Relaxed structures from a DFT study of interstitial Cl in amorphous In-Zn oxide (In:Zn = 5:1)

They can include metastable forms and reference structures, such as a clean host or a free molecule. Learned potentials proposed many of the starting structures, and made any amorphous part.

A periodic cell (ClIn60O102Zn12, charge -1), relaxed in r2SCAN:
175
Lattice="13.2354 0 0 0 13.2354 0 0 0 13.2354" pbc="T T T"
O 3.43 4.27 0.196
Zn 0.029 6.327 0.339
O 0.663 11.753 0.341
In 6.776 6.216 0.351
O 8.418 1.847 0.644
In 12.828 3.074 0.726
O 4.816 6.963 0.797
O 9.065 8.575 0.795
O 11.365 10.445 0.794
Cl 5.991 13.005 0.903
In 4.078 9.002 1.033
In 8.666 12.98 0.954
O 6.608 4.119 1.077
O 11.194 6.223 1.134
O 0.049 1.005 1.152
O 1.643 6.353 1.276
In 11.158 8.423 1.256
O 3.772 11.069 1.345
In 12.034 12.381 1.4
Zn 4.847 3.397 1.538
O 3.525 1.872 1.592
O 1.571 9.442 1.697
O 6.271 9.4 1.747
Zn 2.441 4.72 1.872
In 1.858 11.48 2.095
O 0.932 3.624 2.265
O 10.477 0.079 2.43
In 7.772 2.963 2.366
O 7.022 6.663 2.477
O 8.223 11.662 2.459
In 8.131 8.47 2.594
In 1.58 1.648 2.657
O 11.491 3.572 2.663
O 4.128 4.767 2.846
In 1.384 7.652 2.818
In 10.492 5.473 2.944
In 4.982 6.606 2.995
O 12.42 8.081 2.997
O 3.564 8.127 3.105
In 6.312 11.027 3.07
O 13.149 11.737 3.157
O 2.387 13.031 3.306
In 4.255 0.81 3.448
O 8.726 4.497 3.425
O 5.826 2.446 3.464
O 8.655 1.598 3.654
In 10.775 1.828 3.667
O 9.529 7.289 3.705
O 13.031 1.677 3.923
O 10.509 10.335 4.01
In 9.528 12.156 4.013
O 5.838 12.799 3.974
In 12.585 9.93 4.128
In 13.045 3.864 4.189
O 2.882 2.38 4.258
O 1.002 5.815 4.278
O 7.685 9.617 4.264
Zn 4.41 3.613 4.411
In 7.869 6.032 4.558
O 1.183 8.754 4.637
O 5.005 10.246 4.641
In 7.036 1.079 4.817
O 11.457 5.336 4.838
In 3.177 9.217 4.946
In 13.018 13.071 4.917
O 5.881 6.712 4.974
O 10.956 0.069 5.109
In 12.679 7.015 5.129
In 9.595 9.049 5.376
O 8.278 12.793 5.636
O 4.158 0.428 5.733
O 10.789 2.759 5.685
O 3.797 4.802 5.749
In 6.279 8.733 5.655
O 11.668 8.649 5.815
O 13.139 11.114 5.855
Zn 4.78 11.825 5.875
Zn 2.562 1.659 6.005
O 8.245 7.653 6.059
O 0.653 3.551 6.154
Zn 10.072 4.453 6.175
In 1.826 5.282 6.217
O 6.448 2.355 6.324
O 1.113 0.474 6.398
O 8.093 4.921 6.37
O 4.127 8.116 6.479
O 3.106 10.668 6.538
In 10.121 1.092 6.772
In 4.807 6.129 6.945
O 0.284 6.533 7.002
O 6.879 9.945 7.127
In 1.557 11.867 7.117
O 9.884 10.312 7.231
In 12.017 10.034 7.373
In 5.188 1.181 7.488
In 7.902 11.704 7.455
O 5.775 12.408 7.606
O 11.975 0.941 7.804
O 3.316 2.041 7.827
In 12.912 2.742 7.785
O 10.303 5.665 7.785
In 8.354 6.617 7.827
In 7.185 3.595 7.853
Zn 3.634 9.309 7.936
O 9.202 2.821 8.13
O 2.836 5.69 8.052
O 6.197 7.153 8.189
O 9.224 13.143 8.206
O 5.292 4.534 8.474
In 12.113 6.363 8.502
O 13.222 11.34 8.497
O 11.566 8.51 8.846
Zn 6.726 9.156 8.899
O 2.784 12.272 8.928
O 6.54 1.831 9.097
In 3.346 3.812 9.079
O 1.215 2.797 9.236
O 12.131 4.18 9.218
Zn 4.812 11.766 9.186
O 7.907 5.15 9.328
O 2.282 8.988 9.342
O 4.927 9.825 9.314
In 9.697 9.778 9.343
O 8.438 8.061 9.378
O 7.832 10.832 9.533
In 11.827 13.015 9.54
In 2.28 0.974 9.621
In 8.66 1.349 9.591
In 9.946 4.284 9.555
In 2.148 6.887 9.61
In 5.981 5.976 9.962
In 1.345 10.991 10.082
O 0.149 6.679 10.155
O 10.767 11.379 10.223
O 10.773 1.366 10.351
O 3.73 2.224 10.447
O 4.176 7.034 10.516
O 0.558 13.141 10.505
O 2.393 5.02 10.744
Zn 5.655 1.26 10.785
In 0.493 4.043 10.841
O 10.57 6.02 10.807
In 12.167 8.239 10.924
O 5.429 12.525 10.867
In 3.928 9.103 11.018
Zn 7.407 12.026 10.999
O 8.87 3.181 11.086
O 13.177 10.017 11.234
In 8.896 7.218 11.316
O 8.059 0.552 11.382
O 10.193 8.926 11.396
O 2.667 10.739 11.674
O 5.847 5.165 11.845
O 7.05 7.781 12.058
In 9.898 1.561 12.225
In 10.427 10.929 12.233
O 2.955 0.314 12.267
O 1.072 2.5 12.295
In 7.198 3.451 12.343
O 5.559 2.229 12.418
In 3.649 6.06 12.42
In 0.906 0.349 12.538
O 5.207 9.958 12.482
In 3.413 2.355 12.586
O 12.8 4.801 12.554
O 2.783 8.158 12.602
O 8.323 11.263 12.639
In 4.233 11.922 12.612
In 10.606 5 12.705
O 8.586 5.52 12.74
In 1.069 9.603 12.921
O 12.703 8.057 12.996
O 10.595 12.926 13.022
In 7.218 9.588 13.077
O 10.944 3.035 13.173

A periodic cell (ClIn60O102Zn12, charge -1), relaxed in HSE06:
175
Lattice="13.2354 0 0 0 13.2354 0 0 0 13.2354" pbc="T T T"
O 3.423 4.292 0.159
Zn 0.012 6.334 0.343
O 0.653 11.774 0.338
In 6.796 6.241 0.365
O 8.438 1.808 0.694
In 12.81 3.062 0.729
O 4.831 6.969 0.793
O 9.105 8.606 0.841
O 11.37 10.467 0.778
Cl 6.02 12.975 0.773
In 4.136 9.011 1.016
In 8.677 12.971 1.004
O 6.636 4.134 1.062
O 11.177 6.227 1.145
O 0.04 1.009 1.152
O 1.604 6.365 1.316
In 11.184 8.446 1.258
O 3.706 11.039 1.276
In 12.03 12.389 1.407
Zn 4.852 3.453 1.507
O 3.509 1.927 1.555
O 1.467 9.467 1.718
Zn 2.411 4.715 1.836
O 6.28 9.428 1.77
In 1.836 11.48 2.082
O 0.905 3.611 2.275
In 7.747 2.948 2.383
O 8.263 11.611 2.448
O 10.495 0.062 2.483
O 7.005 6.679 2.477
In 8.142 8.449 2.6
In 1.551 1.649 2.676
O 11.461 3.56 2.677
O 4.105 4.799 2.82
In 1.379 7.682 2.824
In 10.468 5.464 2.938
In 4.973 6.621 2.99
O 12.408 8.097 3.015
O 3.575 8.158 3.089
In 6.386 11.006 3.155
O 13.136 11.747 3.178
O 2.411 13.048 3.221
In 4.267 0.838 3.317
O 5.819 2.483 3.448
O 8.696 4.509 3.402
O 8.629 1.598 3.695
In 10.736 1.829 3.685
O 9.505 7.263 3.728
O 5.85 12.864 3.717
O 13 1.67 3.938
In 9.528 12.134 4.036
In 12.589 9.93 4.139
O 10.516 10.331 4.058
O 2.896 2.33 4.246
In 13.003 3.857 4.202
O 0.974 5.817 4.295
O 7.685 9.562 4.273
Zn 4.361 3.626 4.37
In 7.864 6.026 4.567
O 1.209 8.782 4.63
O 5.027 10.268 4.687
In 6.983 1.01 4.797
O 11.44 5.352 4.821
In 3.2 9.22 4.941
In 12.962 13.066 4.922
O 5.885 6.711 4.966
In 12.667 7.007 5.132
O 10.901 0.089 5.172
In 9.602 9.023 5.385
O 8.069 12.555 5.492
O 4.334 0.436 5.678
O 10.811 2.8 5.678
O 3.768 4.824 5.722
In 6.287 8.711 5.675
O 11.671 8.634 5.827
O 13.088 11.11 5.872
Zn 4.753 11.802 5.949
Zn 2.663 1.53 5.978
O 8.253 7.648 6.084
O 0.605 3.583 6.165
Zn 10.09 4.494 6.184
In 1.804 5.282 6.212
O 1.163 0.394 6.311
O 6.552 2.292 6.344
O 8.111 4.93 6.375
O 4.124 8.107 6.467
O 3.085 10.658 6.544
In 10.217 1.196 6.837
In 4.789 6.117 6.926
O 0.262 6.525 7.005
O 6.848 9.928 7.14
In 1.515 11.823 7.12
O 9.876 10.288 7.246
In 11.99 10.025 7.379
In 7.886 11.683 7.415
In 5.25 1.183 7.509
O 5.762 12.402 7.648
O 3.35 1.984 7.82
In 12.954 2.793 7.834
In 7.216 3.59 7.838
O 10.31 5.68 7.823
In 8.35 6.617 7.845
O 12.041 0.978 7.866
Zn 3.633 9.286 7.939
O 2.822 5.667 8.046
O 9.134 13.219 8.066
O 9.251 2.848 8.162
O 6.184 7.123 8.171
O 5.28 4.514 8.437
In 12.117 6.379 8.52
O 13.214 11.315 8.509
O 11.557 8.522 8.859
Zn 6.729 9.165 8.913
O 2.754 12.26 8.923
O 6.563 1.865 9.103
In 3.343 3.783 9.059
Zn 4.79 11.748 9.203
O 1.25 2.787 9.253
O 12.152 4.187 9.261
O 7.888 5.133 9.31
O 2.287 8.961 9.345
O 4.92 9.806 9.327
O 8.423 8.056 9.402
In 9.692 9.778 9.354
O 7.857 10.851 9.503
In 2.316 0.958 9.643
In 8.667 1.337 9.563
In 9.942 4.308 9.581
In 2.145 6.868 9.603
In 11.872 13.015 9.585
In 5.953 5.943 9.915
O 0.146 6.726 10.149
In 1.354 10.982 10.081
O 10.774 11.387 10.227
O 10.716 1.292 10.369
O 3.726 2.237 10.444
O 4.173 7.027 10.514
O 0.576 13.146 10.524
O 2.385 5.026 10.727
Zn 5.79 1.223 10.846
O 10.546 6.01 10.829
In 0.519 4.028 10.873
In 12.18 8.277 10.925
O 5.42 12.51 10.864
In 3.926 9.091 11.023
Zn 7.399 12.008 10.998
O 8.868 3.191 11.1
O 13.212 10.019 11.246
O 7.991 0.577 11.329
In 8.906 7.242 11.341
O 10.205 8.939 11.391
O 2.677 10.729 11.654
O 5.869 5.224 11.826
O 7.107 7.819 12.138
In 9.844 1.564 12.238
In 10.421 10.948 12.236
O 2.965 0.321 12.254
O 1.068 2.497 12.308
In 7.197 3.536 12.315
O 5.578 2.301 12.393
In 3.683 6.074 12.409
O 5.219 9.942 12.475
In 0.932 0.359 12.556
In 3.441 2.361 12.566
O 12.803 4.795 12.568
O 2.803 8.167 12.626
O 8.333 11.258 12.616
In 4.224 11.909 12.595
In 10.607 5.002 12.719
O 8.591 5.531 12.745
In 1.09 9.605 12.931
O 12.699 8.067 12.993
O 10.948 3.033 13.136
In 7.226 9.626 13.122
O 10.552 12.939 13.052
